Relaxed surfaces of Mg3ZnTe4 (P-43m)

Miller indices refer to the conventional cell with roughly a = 6.4 Å. A slab's termination, or an adsorbate's site, needn't be the most stable one. Unless it was free, the lattice is the bulk crystal's, which may come from another functional.

A (100) slab with Mg2Te4Zn2 beyond the crystal's formula (5 Mg, 8 Te and 3 Zn atoms), relaxed in r2SCAN+rVV10:
16
Lattice="6.3521 0 0 0 6.3521 0 0 0 27.0242" pbc="T T F"
Te 1.734 1.734 8.641
Te 4.618 4.618 8.641
Zn 0 0 8.697
Mg 3.176 0 10.324
Mg 0 3.176 10.324
Te 4.825 1.527 11.973
Te 1.527 4.825 11.973
Zn 0 0 13.512
Mg 3.176 3.176 13.512
Te 1.527 1.527 15.051
Te 4.825 4.825 15.051
Mg 3.176 0 16.701
Mg 0 3.176 16.701
Zn 0 0 18.328
Te 4.618 1.734 18.384
Te 1.734 4.618 18.384

A (100) slab with Te4Zn2 beyond the crystal's formula (12 Mg, 20 Te and 6 Zn atoms), relaxed in r2SCAN+rVV10:
38
Lattice="6.3521 0 0 0 12.7042 0 0 0 30.1" pbc="T T F"
Te 0.905 8.462 7.329
Te 5.447 10.594 7.329
Mg 3.176 9.528 8.746
Zn 0.262 6.895 9.365
Zn 6.09 12.161 9.365
Te 4.744 1.537 9.914
Te 1.608 4.815 9.914
Te 4.605 7.964 10.546
Te 1.747 11.093 10.546
Mg 0 3.176 11.556
Mg 3.336 0.234 11.915
Mg 3.016 6.118 11.915
Mg 0 9.528 12.101
Te 1.5 1.659 13.428
Te 4.852 4.693 13.428
Te 1.543 7.789 13.589
Te 4.809 11.267 13.589
Zn 0 0.149 15.05
Mg 3.176 3.176 15.05
Zn 0 6.203 15.05
Mg 3.176 9.528 15.05
Te 4.809 7.789 16.511
Te 1.543 11.267 16.511
Te 4.852 1.659 16.672
Te 1.5 4.693 16.672
Mg 0 9.528 17.999
Mg 3.016 0.234 18.185
Mg 3.336 6.118 18.185
Mg 0 3.176 18.544
Te 1.747 7.964 19.554
Te 4.605 11.093 19.554
Te 1.608 1.537 20.186
Te 4.744 4.815 20.186
Zn 6.09 6.895 20.735
Zn 0.262 12.161 20.735
Mg 3.176 9.528 21.354
Te 5.447 8.462 22.771
Te 0.905 10.594 22.771

A (100) slab with MgTe6Zn beyond the crystal's formula (10 Mg, 18 Te and 4 Zn atoms), relaxed in r2SCAN+rVV10:
32
Lattice="8.9833 0 0 0 8.9833 0 0 0 30.1" pbc="T T F"
Te 4.446 8.025 9.145
Te 2.038 4.526 10.047
Zn 4.436 5.285 10.02
Te 6.828 4.529 10.172
Te 2.114 8.875 10.349
Te 6.755 8.878 10.397
Mg 6.563 2.34 11.839
Mg 2.266 2.371 11.755
Mg 2.066 6.555 11.927
Mg 6.752 6.593 12.021
Te 8.938 2.034 13.355
Te 4.379 2.265 13.524
Te 4.38 6.572 13.503
Te 8.942 6.686 13.682
Zn 4.426 4.426 15.05
Mg 4.274 8.904 15.033
Zn 8.953 8.953 15.05
Mg 8.904 4.274 15.067
Te 6.686 8.942 16.418
Te 2.265 4.379 16.576
Te 6.572 4.38 16.597
Te 2.034 8.938 16.745
Mg 6.593 6.752 18.079
Mg 6.555 2.066 18.173
Mg 2.371 2.266 18.345
Mg 2.34 6.563 18.261
Te 8.878 6.755 19.703
Te 8.875 2.114 19.75
Te 4.529 6.828 19.928
Te 4.526 2.038 20.053
Zn 5.285 4.436 20.08
Te 8.025 4.446 20.955

A (100) slab with Mg2Te4Zn2 beyond the crystal's formula (14 Mg, 20 Te and 6 Zn atoms), relaxed in r2SCAN+rVV10:
40
Lattice="6.3521 0 0 0 12.7042 0 0 0 33.3764" pbc="T T F"
Te 1.689 7.744 8.771
Te 4.663 11.312 8.771
Mg 0 9.528 9.811
Mg 3.176 9.528 10.254
Zn 0.654 6.594 10.82
Zn 5.698 12.463 10.82
Te 4.593 1.797 11.783
Te 1.759 4.556 11.783
Te 4.886 7.9 11.886
Te 1.466 11.157 11.886
Mg 0 3.176 13.429
Mg 3.223 0.155 13.489
Mg 3.13 6.198 13.489
Mg 0 9.528 13.647
Te 1.508 1.549 15.147
Te 4.844 4.804 15.147
Te 1.579 7.851 15.149
Te 4.773 11.206 15.149
Zn 0 0.021 16.688
Mg 3.176 3.176 16.688
Zn 0 6.331 16.688
Mg 3.176 9.528 16.688
Te 4.844 1.549 18.23
Te 1.508 4.804 18.23
Te 4.773 7.851 18.227
Te 1.579 11.206 18.227
Mg 0 9.528 19.729
Mg 3.13 0.155 19.887
Mg 0 3.176 19.948
Mg 3.223 6.198 19.887
Te 1.466 7.9 21.49
Te 4.886 11.157 21.49
Te 1.759 1.797 21.593
Te 4.593 4.556 21.593
Zn 5.698 6.594 22.556
Zn 0.654 12.463 22.556
Mg 3.176 9.528 23.122
Mg 0 9.528 23.566
Te 4.663 7.744 24.605
Te 1.689 11.312 24.605

A (100) slab with MgTe4Zn beyond the crystal's formula (10 Mg, 16 Te and 4 Zn atoms), relaxed in r2SCAN+rVV10:
30
Lattice="6.3521 0 0 0 12.7042 0 0 0 27.0242" pbc="T T F"
Te 4.628 1.747 8.619
Te 1.724 10.957 8.619
Te 1.027 5.399 8.681
Te 5.325 7.306 8.681
Zn 0 0 8.779
Mg 3.176 0 10.294
Mg 6.255 3.327 10.299
Mg 3.176 6.352 10.348
Mg 0.098 9.377 10.299
Te 1.479 1.549 11.891
Te 4.873 11.156 11.891
Te 4.744 4.795 12.06
Te 1.608 7.909 12.06
Zn 0 0 13.512
Mg 3.176 3.063 13.512
Zn 0 6.352 13.512
Mg 3.176 9.641 13.512
Te 1.608 4.795 14.964
Te 4.744 7.909 14.964
Te 4.873 1.549 15.133
Te 1.479 11.156 15.133
Mg 3.176 0 16.73
Mg 0.098 3.327 16.725
Mg 3.176 6.352 16.676
Mg 6.255 9.377 16.725
Zn 0 0 18.245
Te 5.325 5.399 18.343
Te 1.027 7.306 18.343
Te 1.724 1.747 18.405
Te 4.628 10.957 18.405

A (100) slab (12 Mg, 16 Te and 4 Zn atoms), relaxed in r2SCAN+rVV10:
32
Lattice="8.9833 0 0 0 8.9833 0 0 0 27.0242" pbc="T T F"
Te 2.451 0 8.555
Te 6.532 0 8.555
Zn 0 0 8.731
Te 2.441 4.492 8.713
Te 6.543 4.492 8.713
Mg 0 4.492 9.709
Mg 2.445 2.215 10.255
Mg 6.538 2.215 10.255
Mg 2.445 6.769 10.255
Mg 6.538 6.769 10.255
Te 0 2.14 11.815
Te 0 6.843 11.815
Te 4.492 2.264 12.104
Te 4.492 6.719 12.104
Mg 0 4.492 13.383
Zn 0 0 13.512
Zn 4.492 4.492 13.512
Mg 4.492 0 13.641
Te 2.264 4.492 14.92
Te 6.719 4.492 14.92
Te 2.14 0 15.21
Te 6.843 0 15.21
Mg 2.215 2.445 16.769
Mg 6.769 2.445 16.769
Mg 2.215 6.538 16.769
Mg 6.769 6.538 16.769
Mg 4.492 0 17.315
Zn 0 0 18.293
Te 4.492 2.441 18.311
Te 4.492 6.543 18.311
Te 0 2.451 18.469
Te 0 6.532 18.469

A (100) slab with S added as an adsorbate (6 Mg, 1 S, 8 Te and 2 Zn atoms), relaxed in r2SCAN+rVV10 with the first 11 atoms held:
17
Lattice="6.3521 0 0 0 6.3521 0 0 0 27.0242" pbc="T T F"
Te 4.979 1.701 7.497
Te 1.373 4.651 7.497
Mg 3.176 0 8.441
Zn 0 0 8.935
Mg 3.176 3.176 9.004
Te 1.634 1.443 10.643
Te 4.718 4.909 10.643
Mg 0 3.176 12.069
Mg 3.176 0 12.456
Te 4.909 1.634 13.881
Te 1.443 4.718 13.881
Mg 3.102 3.092 15.404
Zn 0.915 5.116 16.387
Mg 5.807 1.313 16.493
Te 2.156 0.956 17.211
Te 4.382 5.1 17.222
S 0.008 3.438 17.603

A (100) slab with S added as an adsorbate (6 Mg, 1 S, 8 Te and 2 Zn atoms), relaxed in r2SCAN+rVV10 with the first 11 atoms held:
17
Lattice="6.3521 0 0 0 6.3521 0 0 0 27.0242" pbc="T T F"
Te 4.979 1.701 7.497
Te 1.373 4.651 7.497
Mg 3.176 0 8.441
Zn 0 0 8.935
Mg 3.176 3.176 9.004
Te 1.634 1.443 10.643
Te 4.718 4.909 10.643
Mg 0 3.176 12.069
Mg 3.176 0 12.456
Te 4.909 1.634 13.881
Te 1.443 4.718 13.881
Zn 0.114 0.111 15.447
Mg 3.028 3.005 15.441
Te 4.472 5.138 16.676
Te 1.645 1.348 17.175
Mg 6.262 3.223 17.893
S 4.956 4.739 19.033
